Relaxed structures from a DFT study of the Σ17 (223)[1-10] symmetric tilt grain boundary in CsCl-type RhAl

They can include metastable forms and reference structures, such as a clean host or a free molecule. Learned potentials proposed many of the starting structures, and made any amorphous part.

One form of the boundary (34 Al and 34 Rh atoms), relaxed in r2SCAN:
68
Lattice="4.2123 0 0 -2.1061 8.6839 0 0 0 25.3199" pbc="T T T"
Al 3.159 1.804 0.263
Rh -1.053 4.342 0.562
Al -1.053 6.879 0.861
Rh 1.053 0.775 1.286
Al 1.053 3.319 1.7
Rh 1.053 5.852 1.968
Al 1.053 8.437 2.36
Rh 3.159 2.301 2.768
Al -1.053 4.81 3.107
Rh -1.053 7.387 3.324
Al 1.053 1.292 3.896
Rh 1.053 3.755 4.27
Al 1.053 6.33 4.468
Rh 3.159 0.269 4.84
Al 3.159 2.73 5.456
Rh -1.053 5.323 5.52
Al -1.053 7.879 5.685
Rh 1.053 1.675 6.892
Al 1.053 4.367 6.892
Rh 1.053 6.915 6.892
Al -1.053 7.879 8.098
Al 3.159 2.73 8.328
Rh -1.053 5.323 8.263
Rh 3.159 0.269 8.944
Al 1.053 6.33 9.315
Rh 1.053 3.755 9.514
Al 1.053 1.292 9.887
Rh -1.053 7.387 10.46
Al -1.053 4.81 10.676
Rh 3.159 2.301 11.016
Al 1.053 8.437 11.423
Rh 1.053 5.852 11.815
Al 1.053 3.319 12.083
Rh 1.053 0.775 12.498
Al -1.053 6.879 12.923
Rh -1.053 4.342 13.222
Al 3.159 1.804 13.521
Rh 1.053 7.909 13.945
Al 1.053 5.364 14.36
Rh 1.053 2.832 14.628
Al 1.053 0.247 15.02
Rh -1.053 6.383 15.428
Al 3.159 3.873 15.767
Rh 3.159 1.297 15.984
Al 1.053 7.392 16.556
Rh 1.053 4.929 16.93
Al 1.053 2.354 17.128
Rh -1.053 8.414 17.5
Al -1.053 5.954 18.116
Rh 3.159 3.36 18.18
Al 3.159 0.805 18.345
Rh 1.053 1.769 19.552
Al 1.053 4.317 19.552
Rh 1.053 7.009 19.552
Al 3.159 0.805 20.758
Rh 3.159 3.36 20.923
Al -1.053 5.954 20.988
Rh -1.053 8.414 21.604
Al 1.053 2.354 21.975
Rh 1.053 4.929 22.174
Al 1.053 7.392 22.547
Rh 3.159 1.297 23.12
Al 3.159 3.873 23.336
Rh -1.053 6.383 23.676
Al 1.053 0.247 24.083
Rh 1.053 2.832 24.475
Al 1.053 5.364 24.743
Rh 1.053 7.909 25.158

One form of the boundary (34 Al and 34 Rh atoms), relaxed in r2SCAN:
68
Lattice="4.2123 0 0 -2.1061 8.6839 0 0 0 25.4053" pbc="T T T"
Rh 2.106 6.136 0.265
Al 0 0 0.576
Rh 0 2.548 0.887
Al 0 5.118 1.318
Rh 0 7.666 1.673
Al 2.106 1.503 1.992
Rh 2.106 4.077 2.365
Al 2.106 6.652 2.835
Rh 0 0.472 3.084
Al 0 3.013 3.341
Rh 0 5.643 3.798
Al 0 8.116 4.333
Rh 2.106 1.975 4.476
Al 2.106 4.664 4.939
Rh 2.106 7.115 5.418
Al 0 0.994 5.588
Rh 0 3.579 5.657
Rh 2.106 0.05 6.927
Al 2.106 2.673 6.927
Al 0 6.036 6.927
Rh 0 3.579 8.198
Al 0 0.994 8.267
Rh 2.106 7.115 8.437
Al 2.106 4.664 8.916
Rh 2.106 1.975 9.379
Al 0 8.116 9.522
Rh 0 5.643 10.057
Al 0 3.013 10.514
Rh 0 0.472 10.771
Al 2.106 6.652 11.019
Rh 2.106 4.077 11.49
Al 2.106 1.503 11.863
Rh 0 7.666 12.182
Al 0 5.118 12.537
Rh 0 2.548 12.968
Al 0 0 13.279
Rh 2.106 6.136 13.59
Al 2.106 3.565 14.021
Rh 2.106 1.018 14.375
Al 0 7.181 14.694
Rh 0 4.607 15.068
Al 0 2.031 15.538
Rh 2.106 8.211 15.787
Al 2.106 5.671 16.044
Rh 2.106 3.041 16.501
Al 2.106 0.568 17.035
Rh 0 6.709 17.178
Al 0 4.02 17.641
Rh 0 1.569 18.121
Al 2.106 7.69 18.291
Rh 2.106 5.105 18.36
Al 2.106 2.648 19.63
Al 0 6.011 19.63
Rh 0 8.634 19.63
Rh 2.106 5.105 20.901
Al 2.106 7.69 20.969
Rh 0 1.569 21.139
Al 0 4.02 21.619
Rh 0 6.709 22.082
Al 2.106 0.568 22.225
Rh 2.106 3.041 22.76
Al 2.106 5.671 23.217
Rh 2.106 8.211 23.473
Al 0 2.031 23.722
Rh 0 4.607 24.192
Al 0 7.181 24.566
Rh 2.106 1.018 24.885
Al 2.106 3.565 25.239

One form of the boundary (68 Al and 68 Rh atoms), relaxed in r2SCAN:
136
Lattice="8.4246 0 0 -2.1061 8.6839 0 0 0 25.4822" pbc="T T T"
Rh 1.058 5.335 0.158
Rh 5.265 5.33 0.157
Al 1.07 7.88 0.523
Al 5.254 7.872 0.499
Rh 3.161 1.758 0.924
Rh 7.372 1.761 0.947
Al 7.374 4.311 1.25
Al 3.161 4.315 1.26
Rh -1.047 6.867 1.574
Rh 3.16 6.861 1.6
Al 5.254 0.746 1.994
Al 1.067 0.754 2.034
Rh 1.066 3.298 2.349
Rh 5.254 3.3 2.342
Al 1.062 5.823 2.686
Al 5.264 5.813 2.666
Rh 5.251 8.373 3.008
Rh 1.073 8.379 3.066
Al 3.154 2.284 3.503
Al 7.379 2.284 3.489
Rh -1.044 4.796 3.732
Rh 3.155 4.807 3.787
Al -1.045 7.321 4.026
Al 3.151 7.361 4.208
Rh 5.254 1.238 4.478
Rh 1.062 1.262 4.482
Al 1.057 3.753 5.012
Al 5.277 3.754 4.988
Rh 5.265 6.28 5.147
Rh 1.077 6.315 5.191
Al 7.279 0.145 5.413
Al 3.25 0.252 5.632
Rh 7.346 2.81 5.961
Rh 3.202 2.738 6.073
Al -1.041 5.304 6.262
Al 3.17 5.339 6.288
Rh -1.017 7.905 6.336
Rh 7.562 0.774 7.621
Al 1.401 1.725 7.627
Rh 1.088 4.387 7.619
Rh 5.264 4.427 7.628
Al 1.027 6.988 7.621
Al 5.279 6.988 7.588
Al 5.172 1.772 7.669
Rh 3.153 7.926 8.689
Rh -1.042 7.946 8.918
Al -1.045 5.368 8.965
Al 3.16 5.36 8.959
Rh 3.168 2.81 9.203
Rh 7.335 2.87 9.275
Al 3.192 0.32 9.601
Al 7.338 0.237 9.88
Rh 5.254 6.338 10.087
Rh 1.067 6.359 10.065
Al 1.046 3.806 10.241
Al 5.266 3.815 10.258
Rh 1.061 1.32 10.784
Rh 5.247 1.317 10.762
Al 3.149 7.411 11.12
Al -1.048 7.389 11.23
Rh -1.048 4.872 11.496
Rh 3.152 4.855 11.48
Al 3.152 2.336 11.765
Al 7.372 2.349 11.763
Rh 1.062 8.44 12.201
Rh 5.252 8.431 12.265
Al 1.058 5.882 12.571
Al 5.258 5.871 12.58
Rh 5.261 3.349 12.899
Rh 1.053 3.354 12.898
Al 1.065 0.812 13.24
Al 5.248 0.804 13.264
Rh -1.054 6.922 13.688
Rh 3.157 6.926 13.665
Al -1.055 4.373 13.991
Al 3.158 4.369 14.001
Rh 3.159 1.823 14.341
Rh 7.366 1.817 14.315
Al 1.064 7.938 14.735
Al 5.251 7.93 14.775
Rh 1.064 5.384 15.084
Rh 5.252 5.386 15.09
Al 1.055 2.871 15.407
Al 5.257 2.861 15.427
Rh 1.068 0.31 15.75
Rh 5.246 0.304 15.807
Al -1.061 6.4 16.23
Al 3.164 6.399 16.244
Rh 3.163 3.876 16.528
Rh 7.362 3.888 16.473
Al 7.364 1.363 16.767
Al 3.167 1.323 16.949
Rh 1.064 7.446 17.219
Rh 5.256 7.422 17.223
Al 1.041 4.93 17.729
Al 5.261 4.93 17.753
Rh 1.054 2.404 17.888
Rh 5.242 2.369 17.932
Al -0.961 8.538 18.154
Al 3.069 8.432 18.374
Rh -1.028 5.874 18.702
Rh 3.117 5.946 18.814
Al 3.149 3.345 19.029
Al 7.359 3.38 19.003
Rh 7.336 0.778 19.078
Al 1.039 1.696 20.329
Al 5.291 1.696 20.362
Rh 1.054 4.257 20.369
Rh 5.23 4.297 20.36
Al 1.147 6.912 20.411
Al 4.917 6.959 20.368
Rh -1.243 7.91 20.362
Rh 3.165 0.758 21.43
Rh 7.361 0.737 21.659
Al 3.159 3.323 21.7
Al 7.364 3.316 21.706
Rh 3.15 5.873 21.944
Rh -1.017 5.814 22.016
Al 3.127 8.364 22.342
Al -1.02 8.447 22.621
Rh 1.064 2.345 22.828
Rh 5.252 2.325 22.806
Al 1.053 4.869 22.999
Al 5.273 4.877 22.982
Rh 1.071 7.367 23.503
Rh 5.258 7.364 23.525
Al 3.17 1.273 23.861
Al 7.367 1.295 23.971
Rh 3.166 3.829 24.222
Rh 7.367 3.812 24.237
Al -1.054 6.334 24.504
Al 3.166 6.348 24.506
Rh 5.256 0.243 24.942
Rh 1.066 0.253 25.006
Al 1.061 2.813 25.321
Al 5.261 2.802 25.312

One form of the boundary (34 Al and 34 Rh atoms), relaxed in r2SCAN:
68
Lattice="4.2123 0 0 -2.1061 8.6839 0 0 0 25.4969" pbc="T T T"
Al -1.327 7.774 0.123
Rh 0.777 1.643 0.524
Al 0.78 4.202 0.852
Rh 0.78 6.766 1.199
Al 2.879 0.64 1.638
Rh 2.885 3.181 1.935
Al -1.315 5.715 2.275
Rh -1.334 8.265 2.646
Al 0.743 2.171 3.071
Rh 0.806 4.711 3.325
Al 0.796 7.252 3.793
Rh 2.822 1.126 4.129
Al 2.917 3.664 4.569
Rh -1.251 6.191 4.758
Al 0.613 0.026 5.077
Rh 0.772 2.75 5.513
Al 0.976 5.224 5.836
Rh 1.523 0.797 7.059
Al -0.83 7.03 7.141
Rh -0.885 4.491 7.296
Al 3.585 1.95 7.641
Rh 1.34 7.985 8.334
Al 1.284 5.464 8.546
Rh 1.344 2.952 8.914
Al 1.314 0.35 9.391
Rh -0.784 6.462 9.666
Al -0.771 3.94 9.904
Rh 3.431 1.422 10.381
Al 1.324 7.517 10.74
Rh 1.327 4.982 11.098
Al 1.324 2.445 11.405
Rh -0.778 8.544 11.84
Al -0.778 5.996 12.176
Rh -0.782 3.459 12.512
Al 3.433 0.91 12.871
Rh 1.329 7.041 13.273
Al 1.326 4.482 13.6
Rh 1.326 1.918 13.948
Al -0.773 8.044 14.387
Rh -0.779 5.503 14.683
Al 3.421 2.969 15.023
Rh 3.441 0.419 15.394
Al 1.363 6.513 15.819
Rh 1.3 3.973 16.073
Al 1.311 1.432 16.541
Rh -0.715 7.558 16.878
Al -0.811 5.02 17.318
Rh 3.357 2.493 17.507
Al 1.494 8.657 17.825
Rh 1.335 5.934 18.262
Al 1.13 3.459 18.584
Rh 0.583 7.887 19.807
Al 2.936 1.654 19.889
Rh 2.991 4.193 20.044
Al -1.479 6.734 20.39
Rh 0.766 0.699 21.083
Al 0.822 3.219 21.295
Rh 0.762 5.732 21.663
Al 0.792 8.334 22.139
Rh 2.89 2.222 22.414
Al 2.877 4.744 22.653
Rh -1.325 7.262 23.13
Al 0.782 1.166 23.489
Rh 0.78 3.702 23.847
Al 0.782 6.239 24.153
Rh 2.885 0.139 24.588
Al 2.884 2.688 24.924
Rh 2.888 5.225 25.26

The cleaved cell (34 Al and 34 Rh atoms), relaxed in r2SCAN:
68
Lattice="4.2123 0 0 -2.1061 8.6839 0 0 0 38.3199" pbc="T T F"
Rh 1.056 6.778 7.056
Al 1.056 4.339 7.31
Rh 1.056 1.812 7.725
Al -1.05 7.877 7.858
Rh -1.05 5.282 8.362
Al 3.162 2.754 8.586
Rh 3.162 0.227 9.048
Al 1.056 6.37 9.401
Rh 1.056 3.808 9.813
Al 1.056 1.244 10.087
Rh -1.05 7.379 10.516
Al -1.05 4.833 10.822
Rh 3.162 2.291 11.214
Al 1.056 8.419 11.515
Rh 1.056 5.857 11.943
Al 1.056 3.314 12.28
Rh 1.056 0.754 12.642
Al -1.05 6.882 13.014
Rh -1.05 4.352 13.386
Al 3.162 1.79 13.673
Rh 1.056 7.901 14.07
Al 1.056 5.369 14.493
Rh 1.056 2.824 14.783
Al 1.056 0.236 15.158
Rh -1.05 6.388 15.568
Al 3.162 3.877 15.908
Rh 3.162 1.29 16.13
Al 1.056 7.395 16.681
Rh 1.056 4.932 17.071
Al 1.056 2.353 17.274
Rh -1.05 8.414 17.648
Rh 3.162 3.363 18.319
Al -1.05 5.958 18.257
Al 3.162 0.796 18.49
Rh 1.056 1.781 19.694
Al 1.056 4.327 19.694
Rh 1.056 7.015 19.744
Al 3.162 0.815 20.9
Rh 3.162 3.369 21.058
Al -1.05 5.967 21.139
Rh -1.05 8.43 21.745
Al 1.056 2.364 22.121
Rh 1.056 4.937 22.314
Al 1.056 7.404 22.695
Rh 3.162 1.313 23.253
Al 3.162 3.887 23.478
Rh -1.05 6.397 23.813
Al 1.056 0.259 24.233
Rh 1.056 2.842 24.615
Al 1.056 5.38 24.901
Rh 1.056 7.923 25.286
Al 3.162 1.804 25.715
Rh -1.05 4.354 26.003
Al -1.05 6.893 26.345
Rh 1.056 0.769 26.749
Al 1.056 3.335 27.163
Rh 1.056 5.882 27.418
Al 1.056 8.415 27.834
Rh 3.162 2.282 28.171
Al -1.05 4.85 28.549
Rh -1.05 7.403 28.818
Al 1.056 1.311 29.411
Rh 1.056 3.789 29.628
Al 1.056 6.329 30.067
Rh 3.162 0.217 30.28
Al 3.162 2.776 30.731
Rh -1.05 5.376 30.91
Al -1.05 7.922 31.264

The cleaved cell (34 Al and 34 Rh atoms), relaxed in r2SCAN:
68
Lattice="4.2123 0 0 -2.1061 8.6839 0 0 0 38.3199" pbc="T T F"
Rh 1.056 6.907 6.902
Al 1.056 4.531 7.124
Al -1.05 7.918 7.717
Rh -1.05 5.216 8.149
Al 3.162 2.712 8.444
Rh 3.162 0.265 8.898
Al 1.056 6.372 9.222
Rh 1.056 3.764 9.573
Al 1.056 1.242 9.786
Rh -1.05 7.355 10.324
Al -1.05 4.825 10.623
Rh 3.162 2.283 11.007
Al 1.056 8.408 11.334
Rh 1.056 5.848 11.758
Al 1.056 3.305 12.064
Rh 1.056 0.75 12.427
Al -1.05 6.876 12.82
Rh -1.05 4.339 13.178
Al 3.162 1.785 13.471
Rh 1.056 7.901 13.878
Al 1.056 5.362 14.294
Rh 1.056 2.82 14.577
Al 1.056 0.237 14.951
Rh -1.05 6.382 15.364
Al 3.162 3.872 15.707
Rh 3.162 1.289 15.929
Al 1.056 7.391 16.483
Rh 1.056 4.928 16.872
Al 1.056 2.349 17.071
Rh -1.05 8.411 17.442
Rh 3.162 3.358 18.119
Al -1.05 5.953 18.057
Al 3.162 0.794 18.289
Rh 1.056 1.778 19.492
Al 1.056 4.324 19.496
Rh 1.056 7.015 19.516
Al 3.162 0.812 20.7
Rh 3.162 3.367 20.86
Al -1.05 5.964 20.939
Rh -1.05 8.425 21.539
Al 1.056 2.362 21.92
Rh 1.056 4.935 22.117
Al 1.056 7.401 22.498
Rh 3.162 1.308 23.054
Al 3.162 3.885 23.28
Rh -1.05 6.396 23.613
Al 1.056 0.25 24.024
Rh 1.056 2.839 24.415
Al 1.056 5.38 24.703
Rh 1.056 7.916 25.094
Al 3.162 1.807 25.512
Rh -1.05 4.363 25.802
Al -1.05 6.891 26.159
Rh 1.056 0.764 26.536
Al 1.056 3.343 26.957
Rh 1.056 5.878 27.236
Al 1.056 8.419 27.645
Rh 3.162 2.296 27.963
Al -1.05 4.843 28.368
Rh -1.05 7.402 28.643
Al 1.056 1.282 29.074
Rh 1.056 3.822 29.423
Al 1.056 6.348 29.858
Rh 3.162 0.194 30.104
Al 3.162 2.791 30.621
Rh -1.05 5.407 30.735
Al -1.05 7.93 31.149
Rh 1.056 1.688 31.417
